Relaxed structures from a DFT study of interstitial C in SiC (F-43m); 3C polytype

They can include metastable forms, forms that only their symmetry keeps from distorting, and reference structures, such as a clean host or a free molecule. Many lattices were held, and may come from another functional. Learned potentials proposed many of the starting structures, and made any amorphous part.

A supercell with the defect (109 C and 108 Si atoms, net moment 2 μB), relaxed in HSE06:
217
Lattice="0 13.0701 0 -13.0701 0 0 0 0 13.0701" pbc="T T T"
Si -6.533 2.176 0
Si -8.714 4.356 0.001
Si -4.355 4.354 0
Si -10.894 6.537 0
Si -6.535 6.535 0.001
Si -8.716 8.715 0
C -1.088 11.975 0.404
C -12.004 1.065 1.073
C -7.624 1.089 1.089
C -3.244 1.066 1.107
C -9.806 3.264 1.088
C -5.443 3.265 1.091
C -1.089 3.266 1.09
C -11.981 5.446 1.089
C -7.625 5.446 1.089
C -3.267 5.446 1.089
C -9.806 7.628 1.091
C -5.443 7.627 1.088
C -1.089 7.626 1.089
C -12.004 9.826 1.106
C -7.624 9.803 1.089
C -3.245 9.825 1.072
C -9.804 11.981 1.09
C -5.444 11.981 1.089
C -1.086 11.987 1.776
Si -6.535 0.001 2.179
Si -8.715 2.177 2.178
Si -4.357 2.179 2.184
Si -0.014 2.173 2.184
Si -10.893 4.355 2.178
Si -6.535 4.356 2.178
Si -2.179 4.356 2.18
Si -8.714 6.535 2.178
Si -4.355 6.537 2.178
Si 0.001 6.536 2.179
Si -10.892 8.714 2.183
Si -6.533 8.715 2.178
Si -2.164 8.719 2.182
Si -8.714 10.891 2.18
Si -4.351 10.906 2.183
Si -10.897 13.056 2.183
Si -2.266 0.089 2.401
Si -12.982 10.806 2.4
C -9.807 1.089 3.265
C -5.451 1.092 3.275
C -11.981 3.263 3.265
C -7.626 3.269 3.264
C -3.271 3.273 3.275
C -9.801 5.444 3.264
C -5.447 5.448 3.264
C -1.089 5.446 3.268
C -11.978 7.619 3.274
C -7.622 7.623 3.264
C -3.267 7.629 3.265
C -9.797 9.8 3.275
C -5.441 9.803 3.265
C -7.624 11.981 3.268
C -1.088 1.164 3.362
C -1.091 9.73 3.358
C -11.907 11.982 3.361
C -3.341 11.98 3.36
Si -13.058 0.012 4.391
Si -8.712 0.001 4.359
Si -4.402 0.007 4.409
Si -10.89 2.18 4.359
Si -6.54 2.185 4.357
Si -2.185 2.225 4.41
Si -8.713 4.358 4.354
Si -4.363 4.362 4.357
Si 0.001 4.358 4.359
Si -10.885 6.53 4.357
Si -6.536 6.534 4.354
Si -2.18 6.534 4.359
Si -13.064 8.669 4.408
Si -8.708 8.707 4.357
Si -4.358 8.712 4.359
Si -10.846 10.885 4.409
Si -6.536 10.891 4.359
Si -2.19 10.881 4.39
C -7.626 1.095 5.444
C -9.799 3.271 5.443
C -5.451 3.273 5.445
C -11.975 5.444 5.444
C -7.624 5.446 5.443
C -3.273 5.448 5.444
C -9.797 7.619 5.445
C -5.449 7.621 5.443
C -7.622 9.797 5.444
C -11.969 1.101 5.466
C -3.28 1.102 5.465
C -1.087 3.296 5.476
C -1.091 7.597 5.474
C -11.968 9.79 5.465
C -3.278 9.792 5.466
C -9.774 11.983 5.475
C -5.474 11.979 5.475
C -1.089 11.981 5.455
Si -10.88 0.005 6.545
Si -6.55 0.004 6.544
Si -2.183 0.005 6.541
Si -13.065 2.19 6.546
Si -8.711 2.184 6.533
Si -4.368 2.19 6.543
Si -10.886 4.359 6.533
Si -6.538 4.36 6.535
Si -2.182 4.371 6.544
Si -13.066 6.521 6.544
Si -8.71 6.533 6.534
Si -4.363 6.533 6.533
Si -10.881 8.703 6.543
Si -6.537 8.708 6.533
Si -2.183 8.702 6.545
Si -13.065 10.888 6.54
Si -8.699 10.888 6.544
Si -4.368 10.887 6.545
C -9.791 1.097 7.625
C -5.457 1.097 7.623
C -1.089 1.095 7.624
C -11.973 3.279 7.625
C -7.624 3.272 7.624
C -3.275 3.279 7.623
C -9.799 5.446 7.624
C -5.45 5.446 7.624
C -1.089 5.446 7.624
C -11.973 7.613 7.623
C -7.624 7.621 7.624
C -3.275 7.613 7.625
C -9.791 9.795 7.623
C -5.457 9.795 7.625
C -1.089 9.797 7.624
C -11.975 11.981 7.624
C -7.624 11.981 7.624
C -3.273 11.981 7.624
Si -13.065 0.005 8.707
Si -8.699 0.003 8.704
Si -4.369 0.004 8.703
Si -10.88 2.19 8.705
Si -6.538 2.184 8.716
Si -2.183 2.191 8.703
Si -13.067 4.371 8.704
Si -8.71 4.36 8.713
Si -4.362 4.359 8.716
Si -10.886 6.533 8.716
Si -6.538 6.533 8.713
Si -2.182 6.521 8.704
Si -13.066 8.701 8.703
Si -8.711 8.708 8.715
Si -4.368 8.702 8.705
Si -10.879 10.887 8.703
Si -6.549 10.888 8.704
Si -2.183 10.887 8.707
C -11.968 1.102 9.783
C -7.622 1.095 9.804
C -3.278 1.1 9.783
C -9.797 3.273 9.803
C -5.449 3.27 9.805
C -1.091 3.295 9.774
C -11.975 5.448 9.804
C -7.624 5.446 9.805
C -3.273 5.444 9.804
C -9.799 7.621 9.805
C -5.451 7.619 9.803
C -1.087 7.596 9.773
C -11.97 9.791 9.782
C -7.626 9.797 9.804
C -3.28 9.79 9.783
C -9.774 11.979 9.773
C -5.474 11.983 9.773
C -1.089 11.981 9.793
Si -10.846 0.007 10.84
Si -13.063 2.223 10.841
Si -2.185 8.667 10.838
Si -4.402 10.885 10.839
Si -6.536 0.001 10.89
Si -2.189 0.011 10.859
Si -8.708 2.185 10.892
Si -4.358 2.18 10.89
Si -10.885 4.362 10.891
Si -6.536 4.357 10.894
Si -2.179 4.358 10.889
Si -8.713 6.534 10.894
Si -4.363 6.53 10.891
Si 0.001 6.534 10.89
Si -10.89 8.712 10.89
Si -6.54 8.707 10.891
Si -13.058 10.88 10.859
Si -8.712 10.891 10.889
C -1.09 1.162 11.891
C -1.088 9.728 11.888
C -11.907 11.979 11.889
C -3.341 11.981 11.889
C -9.797 1.092 11.974
C -5.441 1.089 11.983
C -11.978 3.273 11.974
C -7.622 3.269 11.984
C -3.267 3.263 11.984
C -9.801 5.448 11.984
C -5.447 5.443 11.984
C -1.089 5.446 11.98
C -11.981 7.629 11.983
C -7.627 7.623 11.984
C -3.27 7.619 11.973
C -9.807 9.803 11.983
C -5.451 9.8 11.973
C -7.624 11.981 11.98
Si -12.983 0.085 12.85
Si -2.267 10.802 12.848
Si -8.713 0.001 13.069
Si -10.892 2.178 13.065
Si -2.165 2.173 13.067
Si 0.001 4.357 13.069
Si -2.178 6.535 13.068
Si -4.357 8.713 13.065
Si -0.014 8.719 13.065
Si -10.897 10.906 13.066
Si -6.535 10.892 13.069
Si -4.351 13.056 13.066

A supercell with the defect (109 C and 108 Si atoms), relaxed in HSE06:
217
Lattice="0 13.0701 0 -13.0701 0 0 0 0 13.0701" pbc="T T T"
Si -8.713 0 -0.001
Si -6.533 2.176 0
Si -8.714 4.356 0.001
Si -4.355 4.354 0
Si -10.894 6.537 0
Si -6.535 6.535 0.001
Si -8.716 8.716 0
C -1.09 11.978 0.402
C -12.005 1.065 1.072
C -7.624 1.089 1.089
C -3.244 1.066 1.107
C -9.806 3.264 1.088
C -5.443 3.264 1.091
C -1.089 3.266 1.09
C -11.981 5.446 1.089
C -7.624 5.446 1.089
C -3.267 5.446 1.089
C -9.806 7.628 1.091
C -5.443 7.627 1.088
C -1.089 7.627 1.089
C -12.004 9.826 1.107
C -7.624 9.804 1.089
C -3.244 9.825 1.072
C -9.804 11.981 1.09
C -5.444 11.981 1.089
C -1.087 11.984 1.777
Si -6.534 0.001 2.179
Si -8.715 2.176 2.178
Si -4.356 2.179 2.184
Si -0.014 2.173 2.183
Si -10.893 4.355 2.178
Si -6.535 4.356 2.178
Si -2.179 4.356 2.18
Si -8.714 6.536 2.178
Si -4.355 6.537 2.178
Si 0.001 6.536 2.179
Si -10.892 8.714 2.183
Si -6.533 8.715 2.178
Si -2.164 8.719 2.183
Si -8.714 10.891 2.18
Si -4.35 10.906 2.182
Si -10.897 13.056 2.183
Si -2.266 0.09 2.402
Si -12.981 10.804 2.402
C -9.807 1.089 3.265
C -5.451 1.092 3.274
C -11.981 3.263 3.265
C -7.626 3.269 3.264
C -3.27 3.273 3.275
C -9.801 5.444 3.264
C -5.447 5.448 3.264
C -1.089 5.446 3.268
C -11.978 7.619 3.274
C -7.622 7.623 3.264
C -3.267 7.629 3.265
C -9.797 9.8 3.275
C -5.441 9.803 3.265
C -7.624 11.981 3.268
C -1.088 1.164 3.362
C -1.091 9.729 3.36
C -11.907 11.982 3.361
C -3.341 11.98 3.36
Si -13.058 0.012 4.391
Si -8.712 0.001 4.359
Si -4.402 0.007 4.408
Si -10.89 2.18 4.358
Si -6.54 2.185 4.357
Si -2.185 2.225 4.41
Si -8.713 4.358 4.354
Si -4.363 4.362 4.357
Si 0.001 4.358 4.359
Si -10.885 6.53 4.357
Si -6.536 6.534 4.354
Si -2.18 6.534 4.359
Si -13.064 8.668 4.408
Si -8.708 8.707 4.357
Si -4.358 8.712 4.359
Si -10.846 10.885 4.409
Si -6.536 10.891 4.359
Si -2.19 10.88 4.39
C -7.626 1.095 5.444
C -9.799 3.271 5.443
C -5.451 3.273 5.445
C -11.975 5.444 5.444
C -7.624 5.446 5.443
C -3.273 5.448 5.444
C -9.797 7.619 5.445
C -5.449 7.621 5.443
C -7.622 9.797 5.444
C -11.969 1.101 5.466
C -3.28 1.102 5.465
C -1.087 3.296 5.476
C -1.091 7.597 5.475
C -11.968 9.79 5.465
C -3.279 9.792 5.466
C -9.774 11.983 5.475
C -5.474 11.979 5.475
C -1.089 11.981 5.455
Si -10.88 0.005 6.546
Si -6.549 0.004 6.544
Si -2.183 0.005 6.541
Si -13.065 2.19 6.546
Si -8.711 2.184 6.533
Si -4.367 2.19 6.543
Si -10.886 4.359 6.533
Si -6.537 4.36 6.535
Si -2.182 4.371 6.544
Si -13.066 6.521 6.544
Si -8.71 6.533 6.535
Si -4.362 6.533 6.533
Si -10.881 8.703 6.543
Si -6.537 8.708 6.533
Si -2.183 8.702 6.545
Si -13.065 10.888 6.541
Si -8.699 10.888 6.544
Si -4.369 10.887 6.545
C -9.791 1.097 7.625
C -5.457 1.097 7.623
C -1.089 1.095 7.624
C -11.973 3.279 7.625
C -7.624 3.272 7.624
C -3.275 3.279 7.623
C -9.799 5.446 7.624
C -5.45 5.446 7.624
C -1.089 5.446 7.624
C -11.973 7.613 7.623
C -7.624 7.621 7.624
C -3.275 7.613 7.625
C -9.791 9.795 7.623
C -5.457 9.795 7.625
C -1.089 9.797 7.624
C -11.975 11.981 7.624
C -7.624 11.981 7.624
C -3.273 11.981 7.624
Si -13.065 0.005 8.707
Si -8.699 0.003 8.704
Si -4.369 0.004 8.703
Si -10.88 2.19 8.705
Si -6.537 2.184 8.716
Si -2.183 2.191 8.703
Si -13.067 4.371 8.704
Si -8.71 4.36 8.713
Si -4.362 4.359 8.715
Si -10.886 6.533 8.716
Si -6.538 6.533 8.713
Si -2.182 6.521 8.704
Si -13.066 8.701 8.703
Si -8.711 8.708 8.715
Si -4.368 8.702 8.705
Si -10.879 10.887 8.703
Si -6.549 10.888 8.704
Si -2.183 10.887 8.708
C -11.968 1.102 9.783
C -7.622 1.095 9.804
C -3.278 1.1 9.782
C -9.797 3.273 9.803
C -5.449 3.271 9.805
C -1.091 3.296 9.773
C -11.975 5.448 9.804
C -7.624 5.446 9.805
C -3.273 5.444 9.804
C -9.799 7.621 9.805
C -5.451 7.619 9.803
C -1.087 7.596 9.773
C -11.97 9.792 9.782
C -7.626 9.797 9.804
C -3.28 9.79 9.783
C -9.774 11.979 9.773
C -5.474 11.983 9.773
C -1.089 11.981 9.793
Si -10.846 0.007 10.84
Si -13.063 2.224 10.84
Si -2.185 8.667 10.838
Si -4.403 10.885 10.839
Si -6.536 0.001 10.89
Si -2.19 0.012 10.859
Si -8.708 2.185 10.892
Si -4.358 2.18 10.89
Si -10.885 4.362 10.891
Si -6.536 4.357 10.894
Si -2.179 4.358 10.889
Si -8.713 6.534 10.894
Si -4.363 6.53 10.891
Si 0.001 6.534 10.89
Si -10.89 8.712 10.89
Si -6.54 8.708 10.891
Si -13.058 10.88 10.858
Si -8.712 10.891 10.889
C -1.091 1.162 11.889
C -1.088 9.728 11.887
C -11.907 11.979 11.889
C -3.341 11.982 11.888
C -9.797 1.092 11.974
C -5.44 1.089 11.983
C -11.978 3.273 11.974
C -7.622 3.269 11.984
C -3.267 3.263 11.984
C -9.801 5.448 11.984
C -5.447 5.443 11.984
C -1.089 5.446 11.98
C -11.981 7.629 11.983
C -7.627 7.623 11.984
C -3.27 7.619 11.973
C -9.807 9.803 11.983
C -5.451 9.8 11.973
C -7.624 11.981 11.98
Si -12.983 0.087 12.848
Si -2.268 10.801 12.846
Si -10.892 2.178 13.065
Si -2.164 2.173 13.066
Si 0.001 4.357 13.069
Si -2.178 6.535 13.069
Si -4.357 8.713 13.065
Si -0.014 8.719 13.065
Si -10.897 10.906 13.066
Si -6.535 10.892 13.069
Si -4.351 13.056 13.066
